Relaxed point defects in Ga4In2S5Se (Cc)

Each is one defect in a periodic cell, named by the atoms that it adds and removes. Nearby atoms may have rearranged, and its site needn't be the most stable one. Unless it was free, the lattice is the bulk crystal's, which may come from another functional.

In in place of one S atom (Ga24In13S29Se6, charge +1), relaxed in r2SCAN+rVV10:
72
Lattice="11.097 0 -0.0008 5.5485 9.6264 -0.0004 -0.0235 0 15.9709" pbc="T T T"
In 3.606 5.664 0.337
Se 5.635 1.062 1.58
S 9.36 1.174 1.643
Se 11.272 4.221 1.581
S 9.296 7.641 1.649
S 1.884 1.163 1.744
S 7.296 4.253 1.712
Se 5.643 7.279 1.754
S 12.826 7.478 1.814
Ga 7.516 2.138 2.659
Ga 7.547 8.68 2.716
Ga 11.158 2.097 2.836
Ga 12.988 5.366 2.839
In 3.818 2.614 2.855
In 9.243 5.422 2.851
Ga 11.029 8.629 2.868
In 14.797 8.635 2.928
Ga 5.521 5.086 3.004
In 7.474 2.134 5.269
Ga 11.137 2.115 5.315
In 7.453 8.582 5.311
Ga 11.095 8.581 5.334
Ga 3.739 2.172 5.449
Ga 9.279 5.374 5.449
Ga 5.609 5.312 5.46
In 13.071 5.335 5.452
Ga 14.83 8.601 5.506
S 5.517 1.015 6.428
S 11.045 4.196 6.398
S 5.509 7.429 6.445
S 12.936 7.639 6.448
S 9.413 1.053 6.497
S 1.862 1.21 6.454
S 7.464 4.368 6.491
S 9.393 7.448 6.477
S 3.882 4.22 6.607
S 3.683 1.917 9.545
Se 11.111 2.148 9.468
S 9.217 5.19 9.538
S 12.737 5.344 9.529
Se 5.595 5.396 9.467
S 14.778 8.39 9.55
Se 11.096 8.596 9.467
S 7.228 2.109 9.567
S 7.231 8.55 9.569
Ga 7.401 4.184 10.54
Ga 12.925 7.416 10.52
Ga 1.834 0.986 10.585
In 3.59 4.184 10.594
Ga 5.493 1.064 10.736
Ga 11.005 4.264 10.677
Ga 5.49 7.507 10.705
In 9.149 0.982 10.761
In 9.146 7.406 10.752
In 7.422 4.157 13.135
Ga 10.949 4.201 13.144
In 12.865 7.471 13.104
In 1.792 1 13.19
Ga 5.481 1.034 13.22
Ga 3.609 4.152 13.157
Ga 5.491 7.5 13.172
Ga 9.161 0.998 13.37
Ga 9.154 7.427 13.353
S 5.391 5.349 14.139
S 12.847 5.154 14.178
S 3.744 2.159 14.343
S 10.934 2.173 14.31
S 10.939 8.588 14.312
S 7.305 1.958 14.379
S 9.297 5.324 14.366
S 7.295 8.379 14.381
S 14.832 8.502 14.361

In in place of one S atom (Ga24In13S29Se6, charge +3), relaxed in r2SCAN+rVV10:
72
Lattice="11.097 0 -0.0008 5.5485 9.6264 -0.0004 -0.0235 0 15.9709" pbc="T T T"
In 3.772 4.431 0.376
Se 5.615 0.991 1.467
Se 11.217 4.171 1.461
Se 5.577 7.328 1.495
S 9.264 7.582 1.534
S 1.756 1.041 1.582
S 9.275 1.172 1.568
S 7.238 4.234 1.586
S 12.831 7.428 1.578
Ga 7.447 2.131 2.605
Ga 7.464 8.563 2.584
Ga 11.084 2.061 2.743
Ga 12.793 5.456 2.736
Ga 11.051 8.499 2.725
In 3.672 2.115 2.837
In 9.223 5.381 2.753
In 14.742 8.594 2.796
Ga 5.791 5.395 2.945
In 7.443 2.131 5.207
Ga 11.093 2.108 5.217
In 7.428 8.545 5.198
Ga 11.079 8.516 5.211
In 12.999 5.349 5.347
Ga 5.576 5.325 5.423
Ga 9.238 5.357 5.371
Ga 14.785 8.581 5.39
Ga 3.7 2.176 5.475
S 5.47 0.969 6.3
S 1.824 1.183 6.347
S 11.01 4.181 6.311
S 9.384 1.029 6.401
S 7.415 4.365 6.42
S 5.469 7.433 6.362
S 9.367 7.431 6.377
S 12.904 7.628 6.377
S 3.83 4.235 6.486
Se 5.656 5.466 9.493
Se 11.136 8.646 9.539
S 3.718 1.955 9.589
Se 11.153 2.223 9.553
S 12.75 5.424 9.58
S 7.261 2.174 9.656
S 9.267 5.232 9.675
S 14.807 8.447 9.664
S 7.255 8.598 9.667
Ga 1.872 1.044 10.648
Ga 7.417 4.247 10.638
In 3.627 4.252 10.551
Ga 12.953 7.469 10.629
Ga 5.524 1.118 10.798
In 9.189 1.055 10.841
Ga 11.081 4.325 10.797
Ga 5.518 7.54 10.799
In 9.184 7.471 10.84
Ga 3.652 4.259 13.114
In 7.429 4.231 13.247
In 12.919 7.541 13.239
In 1.797 1.047 13.261
Ga 5.56 1.079 13.294
Ga 11.04 4.265 13.294
Ga 5.497 7.56 13.292
Ga 9.208 1.068 13.442
Ga 9.199 7.484 13.434
S 5.352 5.382 14.308
S 10.978 2.228 14.42
S 3.784 2.282 14.381
S 12.997 5.204 14.366
S 10.967 8.658 14.412
S 7.35 2.021 14.467
S 9.342 5.381 14.453
S 7.33 8.431 14.456
S 14.868 8.597 14.461

In in place of one S atom (Ga24In13S29Se6, charge -1), relaxed in r2SCAN+rVV10:
72
Lattice="11.097 0 -0.0008 5.5485 9.6264 -0.0004 -0.0235 0 15.9709" pbc="T T T"
In 3.751 4.352 0.587
Se 5.697 0.97 1.579
S 9.396 1.282 1.669
Se 11.42 4.264 1.661
Se 5.61 7.29 1.67
S 9.315 7.606 1.696
S 12.835 7.659 1.712
S 1.885 1.078 1.789
S 7.237 4.298 1.79
Ga 13.451 5.586 2.606
Ga 7.501 2.175 2.656
Ga 7.472 8.561 2.695
Ga 11.224 2.153 2.86
In 3.926 2.429 2.881
In 9.307 5.363 2.851
Ga 11.099 8.57 2.892
In 14.816 8.681 2.858
Ga 5.248 5.108 3.029
In 13.021 5.379 5.217
In 7.438 2.137 5.271
Ga 11.142 2.137 5.334
In 7.426 8.542 5.293
Ga 11.125 8.561 5.359
Ga 3.725 2.141 5.473
Ga 5.533 5.323 5.459
Ga 9.278 5.344 5.456
Ga 14.81 8.607 5.464
S 11.06 4.21 6.418
S 5.517 0.994 6.471
S 9.398 1.061 6.483
S 1.842 1.16 6.474
S 7.42 4.376 6.486
S 5.466 7.446 6.473
S 9.388 7.435 6.478
S 12.957 7.643 6.474
S 3.796 4.217 6.579
Se 11.1 2.202 9.424
Se 5.572 5.421 9.449
Se 11.095 8.606 9.449
S 3.673 1.966 9.546
S 7.216 2.151 9.529
S 9.208 5.218 9.547
S 12.734 5.383 9.528
S 7.219 8.557 9.532
S 14.761 8.418 9.55
Ga 1.808 1.005 10.525
Ga 7.378 4.214 10.538
In 3.578 4.23 10.621
Ga 12.916 7.442 10.55
In 9.142 1.032 10.724
Ga 5.494 1.083 10.695
Ga 11.012 4.301 10.686
In 9.136 7.442 10.739
Ga 5.478 7.532 10.699
In 1.754 1.004 13.121
In 7.366 4.226 13.136
In 12.884 7.482 13.145
Ga 5.495 1.042 13.167
Ga 3.596 4.239 13.198
Ga 10.989 4.263 13.158
Ga 5.485 7.517 13.174
Ga 9.161 1.045 13.33
Ga 9.15 7.453 13.34
S 3.723 2.145 14.239
S 12.845 5.198 14.249
S 5.373 5.402 14.206
S 7.298 1.994 14.339
S 10.936 2.207 14.282
S 9.285 5.354 14.347
S 10.93 8.619 14.292
S 14.842 8.575 14.338
S 7.296 8.415 14.357

In in place of one S atom (Ga24In13S29Se6, charge -3), loosely relaxed in r2SCAN+rVV10:
72
Lattice="11.097 0 -0.0008 5.5485 9.6264 -0.0004 -0.0235 0 15.9709" pbc="T T T"
In 3.604 4.095 0.628
Se 5.711 0.954 1.576
Se 11.25 4.263 1.642
Se 5.649 7.313 1.646
S 9.363 1.239 1.668
S 7.292 4.28 1.744
S 9.307 7.612 1.718
S 12.842 7.648 1.684
S 1.799 1.01 1.788
Ga 13.412 5.506 2.422
Ga 7.5 2.184 2.648
Ga 7.444 8.548 2.715
Ga 11.179 2.15 2.833
In 3.867 2.374 2.818
In 14.833 8.637 2.842
Ga 5.262 5.099 2.906
In 9.245 5.365 2.878
Ga 11.109 8.555 2.875
In 13.089 5.34 5.077
In 7.461 2.175 5.263
Ga 11.152 2.153 5.305
In 7.449 8.56 5.308
Ga 11.144 8.557 5.332
Ga 3.753 2.177 5.417
Ga 5.628 5.364 5.351
Ga 14.845 8.601 5.448
Ga 9.291 5.359 5.469
S 5.528 1.002 6.425
S 1.871 1.206 6.443
S 11.115 4.236 6.367
S 12.979 7.593 6.395
S 9.411 1.066 6.46
S 3.854 4.244 6.493
S 7.459 4.385 6.52
S 5.494 7.468 6.482
S 9.418 7.451 6.484
Se 11.081 2.212 9.441
S 14.679 8.455 9.419
S 7.301 8.62 9.426
S 7.2 2.178 9.522
Se 5.56 5.521 9.477
Se 11.074 8.615 9.48
S 3.686 2.07 9.604
S 9.187 5.246 9.612
S 12.754 5.366 9.598
Ga 1.824 1.02 10.501
Ga 12.928 7.471 10.548
Ga 7.32 4.232 10.595
In 9.114 0.996 10.726
Ga 5.5 1.108 10.707
Ga 10.993 4.304 10.718
Ga 5.472 7.759 10.709
In 3.651 4.327 10.75
In 9.086 7.48 10.795
In 1.694 0.924 13.088
Ga 5.537 1.074 13.18
Ga 10.925 4.238 13.179
In 7.14 4.586 13.18
Ga 5.781 7.219 13.163
In 12.979 7.457 13.152
Ga 9.13 0.971 13.336
Ga 3.599 4.208 13.343
Ga 9.203 7.506 13.404
S 3.677 2.056 14.233
S 7.311 2.067 14.275
S 10.909 2.166 14.258
S 12.776 5.174 14.266
S 14.969 8.48 14.272
S 11.032 8.634 14.292
S 9.269 5.382 14.358
S 7.383 8.466 14.445
S 5.131 5.164 14.764

In in place of one S atom (Ga24In13S29Se6, charge +2, atomic moments summing to 0.6 μB), relaxed in r2SCAN+rVV10:
72
Lattice="11.097 0 -0.0008 5.5485 9.6264 -0.0004 -0.0235 0 15.9709" pbc="T T T"
In 3.671 5.363 0.426
Se 5.648 1.051 1.525
Se 11.248 4.22 1.518
S 9.34 1.188 1.596
S 7.292 4.264 1.642
Se 5.628 7.315 1.649
S 9.298 7.639 1.584
S 1.859 1.148 1.669
S 12.855 7.481 1.682
Ga 7.507 2.155 2.625
Ga 7.546 8.672 2.651
Ga 11.141 2.1 2.783
In 3.792 2.471 2.822
In 9.246 5.431 2.802
Ga 12.909 5.425 2.78
Ga 11.056 8.594 2.789
In 14.784 8.644 2.873
Ga 5.686 5.225 3.002
In 7.481 2.155 5.233
Ga 11.128 2.135 5.26
In 7.457 8.584 5.256
Ga 11.105 8.56 5.269
Ga 9.276 5.386 5.41
In 13.048 5.363 5.399
Ga 3.737 2.197 5.458
Ga 5.607 5.337 5.474
Ga 14.821 8.61 5.46
S 5.511 1.01 6.348
S 1.859 1.221 6.392
S 11.045 4.209 6.356
S 5.507 7.454 6.414
S 9.395 7.459 6.428
S 12.933 7.649 6.419
S 9.417 1.062 6.452
S 7.461 4.384 6.465
S 3.865 4.246 6.553
Se 11.116 2.159 9.513
Se 5.596 5.393 9.487
Se 11.094 8.589 9.492
S 3.675 1.911 9.568
S 7.222 2.116 9.625
S 9.22 5.18 9.62
S 12.732 5.346 9.567
S 14.773 8.393 9.598
S 7.223 8.543 9.606
Ga 1.832 0.979 10.62
In 3.59 4.181 10.609
Ga 7.382 4.191 10.603
Ga 12.919 7.415 10.565
Ga 11.025 4.264 10.748
Ga 5.485 7.494 10.74
In 9.154 0.988 10.805
Ga 5.481 1.054 10.765
In 9.142 7.416 10.795
In 1.791 0.995 13.228
Ga 3.612 4.141 13.176
In 7.405 4.155 13.209
Ga 10.971 4.203 13.233
Ga 5.474 7.507 13.216
In 12.871 7.483 13.156
Ga 5.485 1.026 13.253
Ga 9.165 1.003 13.413
Ga 9.159 7.423 13.394
S 5.346 5.353 14.228
S 12.905 5.167 14.268
S 7.305 1.951 14.426
S 3.75 2.161 14.379
S 10.941 2.168 14.369
S 9.294 5.322 14.42
S 7.291 8.369 14.413
S 14.831 8.512 14.409
S 10.938 8.588 14.357

In in place of one S atom (Ga24In13S29Se6, charge -2, atomic moments summing to 0.6 μB), loosely relaxed in r2SCAN+rVV10:
72
Lattice="11.097 0 -0.0008 5.5485 9.6264 -0.0004 -0.0235 0 15.9709" pbc="T T T"
In 3.811 4.325 0.68
Se 5.662 0.994 1.601
Se 11.26 4.245 1.617
Se 5.656 7.339 1.635
S 1.805 1.049 1.744
S 9.348 1.22 1.686
S 7.335 4.285 1.728
S 9.31 7.623 1.728
S 12.824 7.614 1.714
Ga 13.377 5.459 2.513
Ga 7.484 2.189 2.645
Ga 7.452 8.591 2.693
Ga 11.178 2.145 2.829
In 3.806 2.46 2.834
Ga 5.338 5.126 2.915
In 9.281 5.369 2.878
Ga 11.116 8.578 2.884
In 14.812 8.613 2.852
In 13.021 5.38 5.146
Ga 11.143 2.149 5.311
In 7.444 2.163 5.256
In 7.442 8.564 5.286
Ga 11.136 8.559 5.348
Ga 3.733 2.135 5.422
Ga 5.592 5.344 5.37
Ga 9.292 5.357 5.469
Ga 14.82 8.598 5.456
S 11.078 4.213 6.415
S 5.528 1 6.453
S 9.398 1.063 6.462
S 1.842 1.186 6.468
S 3.826 4.233 6.489
S 7.44 4.386 6.502
S 5.488 7.455 6.462
S 9.396 7.451 6.491
S 12.965 7.632 6.466
Se 11.095 2.202 9.421
S 7.218 2.153 9.536
Se 5.572 5.42 9.465
S 14.759 8.427 9.544
S 7.233 8.559 9.535
Se 11.099 8.608 9.46
S 3.67 1.983 9.583
S 9.209 5.222 9.561
S 12.747 5.373 9.569
Ga 1.795 1.004 10.537
Ga 7.381 4.213 10.562
Ga 12.924 7.449 10.563
In 9.145 1.033 10.738
Ga 5.499 1.087 10.709
In 3.595 4.24 10.702
Ga 11.005 4.293 10.703
Ga 5.481 7.544 10.703
In 9.139 7.444 10.759
In 1.761 1.003 13.13
Ga 5.486 1.045 13.18
In 7.346 4.255 13.157
Ga 10.997 4.267 13.173
Ga 5.511 7.494 13.173
In 12.89 7.466 13.162
Ga 9.156 1.042 13.34
Ga 3.604 4.24 13.292
Ga 9.16 7.455 13.359
S 7.292 1.999 14.34
S 3.722 2.125 14.277
S 10.937 2.206 14.284
S 12.834 5.201 14.295
S 5.372 5.412 14.281
S 10.941 8.62 14.306
S 14.851 8.565 14.331
S 9.29 5.353 14.352
S 7.305 8.421 14.361

In in place of one S atom (Ga24In13S29Se6, charge -4, atomic moments summing to 0.5 μB), loosely relaxed in r2SCAN+rVV10:
72
Lattice="11.097 0 -0.0008 5.5485 9.6264 -0.0004 -0.0235 0 15.9709" pbc="T T T"
In 3.523 4.143 0.641
Se 5.646 0.97 1.59
Se 11.204 4.247 1.645
Se 5.61 7.291 1.645
S 9.313 1.21 1.684
S 7.306 4.267 1.737
S 9.27 7.606 1.748
S 12.794 7.626 1.714
S 1.729 0.975 1.785
Ga 13.351 5.473 2.495
Ga 7.454 2.176 2.651
Ga 7.389 8.529 2.724
Ga 11.13 2.134 2.835
In 3.777 2.414 2.807
Ga 5.249 5.058 2.877
In 9.229 5.356 2.901
Ga 11.072 8.567 2.888
In 14.796 8.603 2.851
In 13.005 5.37 5.13
In 7.41 2.185 5.267
Ga 11.108 2.159 5.309
Ga 5.584 5.374 5.329
In 7.406 8.559 5.318
Ga 11.107 8.574 5.343
Ga 3.708 2.192 5.404
Ga 9.253 5.356 5.486
Ga 14.803 8.599 5.456
S 5.48 1.02 6.433
S 1.83 1.212 6.437
S 11.054 4.221 6.41
S 12.936 7.633 6.433
S 9.368 1.069 6.453
S 3.811 4.262 6.486
S 7.41 4.393 6.522
S 5.452 7.472 6.489
S 9.383 7.456 6.487
S 7.413 8.682 9.333
Se 11.137 2.222 9.423
S 14.735 8.461 9.418
S 7.262 2.209 9.52
Se 5.663 5.623 9.531
Se 11.141 8.647 9.483
S 3.78 2.151 9.585
S 9.275 5.277 9.563
S 12.839 5.371 9.602
Ga 1.926 1.057 10.448
Ga 12.994 7.484 10.537
Ga 7.413 4.274 10.586
In 9.183 0.999 10.725
Ga 5.561 1.152 10.703
Ga 11.053 4.314 10.688
In 9.13 7.513 10.742
In 3.77 4.398 10.78
Ga 5.582 7.975 10.792
In 1.654 0.816 13.01
Ga 10.968 4.229 13.138
In 12.995 7.438 13.139
Ga 5.542 1.067 13.176
In 7.17 4.45 13.197
Ga 5.701 7.134 13.214
Ga 9.149 0.946 13.322
Ga 3.657 4.174 13.366
Ga 9.198 7.481 13.357
S 3.661 2.004 14.2
S 10.942 2.15 14.212
S 7.333 2.019 14.299
S 12.816 5.158 14.261
S 9.308 5.361 14.308
S 14.951 8.479 14.297
S 11.031 8.608 14.251
S 7.393 8.399 14.44
S 5.185 5.043 14.834

Ga in place of one In atom (Ga25In11S30Se6, charge -2), loosely relaxed in r2SCAN+rVV10:
72
Lattice="11.097 0 -0.0008 5.5485 9.6264 -0.0004 -0.0235 0 15.9709" pbc="T T T"
Se 5.596 1.012 1.524
Se 11.192 4.171 1.534
Se 5.532 7.289 1.466
S 1.749 1.027 1.622
S 9.279 1.159 1.627
S 7.302 4.249 1.632
S 12.85 7.397 1.602
S 9.26 7.571 1.572
S 3.738 4.06 1.815
Ga 7.433 2.154 2.604
Ga 13.071 5.292 2.612
Ga 7.39 8.522 2.559
Ga 11.12 2.069 2.776
Ga 5.486 5.197 2.784
In 9.233 5.377 2.8
Ga 11.051 8.515 2.752
In 14.748 8.539 2.794
Ga 3.624 1.563 2.994
In 7.563 8.703 5.111
In 7.395 2.17 5.204
In 12.996 5.402 5.213
Ga 11.046 8.626 5.203
Ga 11.111 2.137 5.256
Ga 3.616 2.278 5.315
Ga 5.558 5.39 5.262
Ga 9.253 5.393 5.394
Ga 14.802 8.581 5.394
S 5.43 1.062 6.309
S 11.03 4.224 6.334
S 5.531 7.478 6.301
S 9.353 1.057 6.385
S 1.801 1.224 6.422
S 7.39 4.423 6.385
S 9.377 7.47 6.403
S 12.907 7.667 6.379
S 3.844 4.353 6.472
Se 11.137 2.23 9.508
Se 5.555 5.47 9.452
Se 11.129 8.654 9.505
S 3.695 2.027 9.631
S 7.226 2.2 9.571
S 9.253 5.243 9.603
S 12.781 5.413 9.612
S 14.775 8.486 9.64
S 7.238 8.604 9.614
Ga 1.847 1.045 10.628
Ga 7.374 4.283 10.583
Ga 12.943 7.48 10.63
Ga 5.523 1.133 10.764
In 9.153 1.116 10.823
In 3.624 4.283 10.779
Ga 11.048 4.33 10.774
Ga 5.494 7.546 10.767
In 9.166 7.473 10.789
In 1.842 1.037 13.228
Ga 5.552 1.066 13.248
In 7.471 4.184 13.179
Ga 11.093 4.266 13.248
Ga 5.542 7.447 13.246
In 12.952 7.44 13.235
Ga 9.235 1.02 13.41
Ga 3.697 4.251 13.379
Ga 9.222 7.461 13.385
S 5.495 5.368 14.318
S 10.994 8.628 14.335
S 7.364 1.961 14.429
S 3.806 2.152 14.376
S 10.996 2.213 14.356
S 12.937 5.194 14.401
S 9.368 5.373 14.387
S 7.354 8.412 14.388
S 14.907 8.527 14.413

Ga in place of one Se atom (Ga25In12S30Se5, charge +1), relaxed in r2SCAN+rVV10:
72
Lattice="11.097 0 -0.0008 5.5485 9.6264 -0.0004 -0.0235 0 15.9709" pbc="T T T"
Ga 4.335 0.435 0.319
Se 11.244 4.197 1.478
Se 5.832 7.338 1.492
S 9.268 1.134 1.646
S 1.825 1.069 1.737
S 7.302 4.017 1.703
S 3.813 4.338 1.664
S 12.936 7.523 1.669
S 9.519 7.789 1.758
Ga 13.047 5.382 2.621
Ga 7.311 1.853 2.722
Ga 7.539 8.587 2.7
In 3.965 2.07 2.839
Ga 11.082 2.124 2.787
Ga 5.646 5.255 2.786
In 9.267 5.333 2.76
In 14.961 8.521 2.799
Ga 11.384 8.797 2.926
In 13.054 5.362 5.22
In 7.523 2.11 5.325
Ga 11.175 2.136 5.261
Ga 5.663 5.332 5.262
In 7.519 8.545 5.285
Ga 9.326 5.369 5.381
Ga 14.938 8.543 5.41
Ga 11.251 8.583 5.395
Ga 3.874 2.112 5.483
S 11.095 4.211 6.339
S 9.511 0.993 6.444
S 1.928 1.214 6.363
S 3.913 4.233 6.385
S 7.478 4.407 6.407
S 5.587 7.378 6.404
S 9.485 7.433 6.422
S 13.078 7.585 6.442
S 5.582 0.992 6.545
Se 11.054 2.263 9.482
Se 5.542 5.465 9.496
Se 11.073 8.644 9.48
S 3.618 2.065 9.583
S 7.207 2.218 9.561
S 9.182 5.247 9.62
S 12.713 5.422 9.588
S 14.741 8.467 9.622
S 7.175 8.622 9.57
Ga 1.769 1.068 10.557
Ga 7.336 4.266 10.617
Ga 12.889 7.485 10.591
Ga 5.458 1.154 10.653
In 3.557 4.306 10.742
In 9.092 7.493 10.75
In 9.104 1.083 10.787
Ga 10.996 4.352 10.767
Ga 5.46 7.565 10.763
In 1.69 1.081 13.148
Ga 5.475 1.153 13.108
In 7.293 4.286 13.228
In 12.914 7.475 13.199
Ga 10.984 4.327 13.253
Ga 3.575 4.38 13.337
Ga 5.452 7.541 13.255
Ga 9.082 7.487 13.342
Ga 9.108 1.091 13.394
S 3.698 2.217 14.242
S 10.894 8.698 14.236
S 10.888 2.254 14.348
S 7.224 2.022 14.401
S 12.816 5.257 14.409
S 9.246 5.423 14.403
S 5.351 5.475 14.353
S 7.286 8.495 14.401
S 14.813 8.623 14.408

Ga in place of one Se atom (Ga25In12S30Se5, charge +3), relaxed in r2SCAN+rVV10:
72
Lattice="11.097 0 -0.0008 5.5485 9.6264 -0.0004 -0.0235 0 15.9709" pbc="T T T"
Ga 5.489 1.107 0.183
Se 11.173 4.205 1.416
Se 5.64 7.415 1.459
S 1.769 1.056 1.563
S 9.225 1.179 1.555
S 7.269 4.223 1.552
S 3.74 4.384 1.572
S 12.805 7.513 1.582
S 9.323 7.692 1.571
Ga 12.971 5.361 2.563
Ga 7.429 8.601 2.598
In 3.729 2.139 2.731
Ga 11.106 2.131 2.703
Ga 7.632 2.305 2.721
Ga 5.541 5.331 2.73
In 9.232 5.384 2.727
In 14.784 8.576 2.789
Ga 11.09 8.219 2.931
Ga 11.101 2.136 5.187
Ga 5.562 5.349 5.201
In 12.953 5.345 5.174
In 7.413 8.539 5.193
In 7.416 2.125 5.331
Ga 9.244 5.359 5.349
Ga 3.752 2.11 5.395
Ga 11.116 8.519 5.405
Ga 14.805 8.55 5.385
S 1.844 1.199 6.293
S 3.827 4.215 6.302
S 11.008 4.191 6.299
S 7.37 4.414 6.349
S 5.476 7.393 6.341
S 5.48 0.976 6.407
S 9.405 1.02 6.372
S 9.347 7.424 6.407
S 12.958 7.565 6.408
Se 11.137 8.593 9.489
S 3.658 2.053 9.6
S 7.281 2.198 9.583
Se 11.119 2.227 9.568
Se 5.578 5.441 9.562
S 9.248 5.247 9.709
S 12.794 5.384 9.687
S 14.799 8.441 9.694
S 7.249 8.596 9.685
Ga 1.849 1.054 10.645
Ga 5.509 1.12 10.593
Ga 7.391 4.247 10.642
Ga 12.944 7.464 10.661
In 9.151 1.058 10.845
In 3.627 4.252 10.844
Ga 11.059 4.324 10.837
Ga 5.515 7.536 10.835
In 9.188 7.491 10.857
Ga 5.506 1.098 13.042
In 1.762 1.035 13.258
In 7.346 4.32 13.257
Ga 11.047 4.297 13.31
Ga 5.505 7.507 13.318
In 12.948 7.46 13.279
Ga 9.204 1.027 13.458
Ga 3.651 4.334 13.451
Ga 9.152 7.497 13.467
S 7.237 1.983 14.414
S 3.839 2.138 14.384
S 10.944 2.226 14.421
S 5.418 5.448 14.438
S 10.966 8.769 14.387
S 12.877 5.226 14.479
S 9.308 5.4 14.459
S 7.319 8.452 14.484
S 14.863 8.583 14.484

Ga in place of one Se atom (Ga25In12S30Se5, charge -1), relaxed in r2SCAN+rVV10:
72
Lattice="11.097 0 -0.0008 5.5485 9.6264 -0.0004 -0.0235 0 15.9709" pbc="T T T"
S 9.591 1.109 1.326
Ga 7.544 2.206 1.253
S 7.427 4.521 1.329
S 1.883 1.055 1.642
Se 11.261 4.199 1.555
S 3.77 4.375 1.577
Se 5.675 7.441 1.589
S 12.861 7.409 1.619
S 9.384 7.672 1.63
Ga 5.99 1.122 2.581
Ga 13.102 5.371 2.638
Ga 7.541 8.606 2.649
Ga 11.203 2.066 2.735
Ga 5.612 5.236 2.686
In 9.293 5.433 2.78
In 14.705 8.677 2.75
In 3.737 2.222 2.916
Ga 11.2 8.429 2.922
In 7.154 1.922 4.872
Ga 11.029 2.031 5.221
Ga 5.534 5.213 5.189
In 13.007 5.318 5.241
In 7.435 8.517 5.26
Ga 9.167 5.262 5.375
Ga 10.993 8.325 5.369
Ga 14.718 8.55 5.354
Ga 3.486 2.11 5.481
S 7.323 4.17 6.237
S 5.42 7.332 6.238
S 9.196 1.038 6.277
S 10.997 4.134 6.276
S 5.282 0.849 6.365
S 1.644 1.093 6.511
S 3.824 4.21 6.484
S 9.24 7.26 6.547
S 12.931 7.544 6.473
Se 11.12 2.244 9.517
Se 5.592 5.457 9.506
Se 11.13 8.669 9.515
S 3.69 2.039 9.65
S 7.233 2.207 9.626
S 9.231 5.253 9.649
S 12.78 5.418 9.616
S 14.79 8.467 9.648
S 7.237 8.619 9.63
Ga 1.835 1.063 10.636
Ga 7.385 4.271 10.64
Ga 12.935 7.485 10.631
Ga 5.514 1.142 10.782
In 9.155 1.084 10.808
In 3.617 4.293 10.786
Ga 11.051 4.348 10.772
In 9.17 7.5 10.804
Ga 5.509 7.553 10.781
In 1.83 1.085 13.246
In 7.368 4.34 13.25
Ga 11.071 4.333 13.243
In 12.912 7.506 13.237
Ga 5.489 1.11 13.278
Ga 5.514 7.538 13.262
Ga 9.229 1.089 13.412
Ga 3.64 4.305 13.391
Ga 9.199 7.532 13.409
S 7.355 2.064 14.436
S 3.781 2.213 14.422
S 10.984 2.275 14.353
S 12.885 5.258 14.403
S 9.344 5.427 14.394
S 5.401 5.476 14.361
S 7.335 8.467 14.42
S 14.871 8.618 14.403
S 10.975 8.689 14.387

Ga in place of one Se atom (Ga25In12S30Se5, charge -3), loosely relaxed in r2SCAN+rVV10:
72
Lattice="11.097 0 -0.0008 5.5485 9.6264 -0.0004 -0.0235 0 15.9709" pbc="T T T"
Ga 5.739 0.922 0.928
S 9.376 1.229 1.646
Se 11.21 4.207 1.612
S 7.337 4.359 1.636
Se 5.587 7.43 1.574
S 12.853 7.439 1.644
S 9.242 7.553 1.618
S 1.737 1.041 1.654
S 3.746 4.408 1.652
Ga 7.282 2.082 2.389
In 3.997 1.981 2.56
Ga 13.06 5.4 2.649
Ga 7.454 8.585 2.602
Ga 11.088 8.768 2.61
Ga 11.153 2.083 2.831
Ga 5.559 5.297 2.774
In 14.7 8.654 2.805
In 9.233 5.405 2.873
In 7.443 2.17 5.051
Ga 11.098 8.532 5.14
Ga 3.699 2.16 5.205
In 12.992 5.378 5.238
In 7.442 8.577 5.212
Ga 11.109 2.116 5.301
Ga 5.557 5.328 5.259
Ga 14.762 8.609 5.405
Ga 9.224 5.387 5.459
S 5.481 1.004 6.264
S 5.457 7.429 6.326
S 9.366 1.046 6.448
S 1.854 1.194 6.399
S 3.838 4.223 6.404
S 11.028 4.215 6.382
S 7.362 4.41 6.43
S 12.922 7.628 6.425
S 9.356 7.468 6.46
Se 11.124 2.218 9.505
Se 5.577 5.417 9.453
Se 11.114 8.645 9.529
S 9.255 5.202 9.609
S 12.776 5.387 9.625
S 14.765 8.438 9.608
S 7.226 8.599 9.558
S 3.7 2.003 9.662
S 7.221 2.169 9.653
Ga 1.832 1.019 10.617
Ga 7.384 4.27 10.624
Ga 12.928 7.461 10.643
Ga 5.502 7.524 10.724
In 9.17 1.041 10.815
Ga 5.506 1.099 10.833
In 3.626 4.268 10.788
Ga 11.055 4.311 10.775
In 9.125 7.444 10.784
In 1.796 1.047 13.215
In 7.386 4.22 13.222
Ga 5.499 7.485 13.205
Ga 5.491 1.074 13.333
Ga 11.055 4.285 13.252
In 12.845 7.491 13.255
Ga 9.148 1.097 13.414
Ga 3.633 4.273 13.383
Ga 9.226 7.471 13.379
S 10.958 2.222 14.347
S 5.415 5.431 14.318
S 3.731 2.184 14.407
S 12.873 5.222 14.398
S 9.319 5.37 14.372
S 7.322 8.41 14.352
S 14.862 8.584 14.354
S 7.286 2 14.515
S 10.938 8.67 14.483
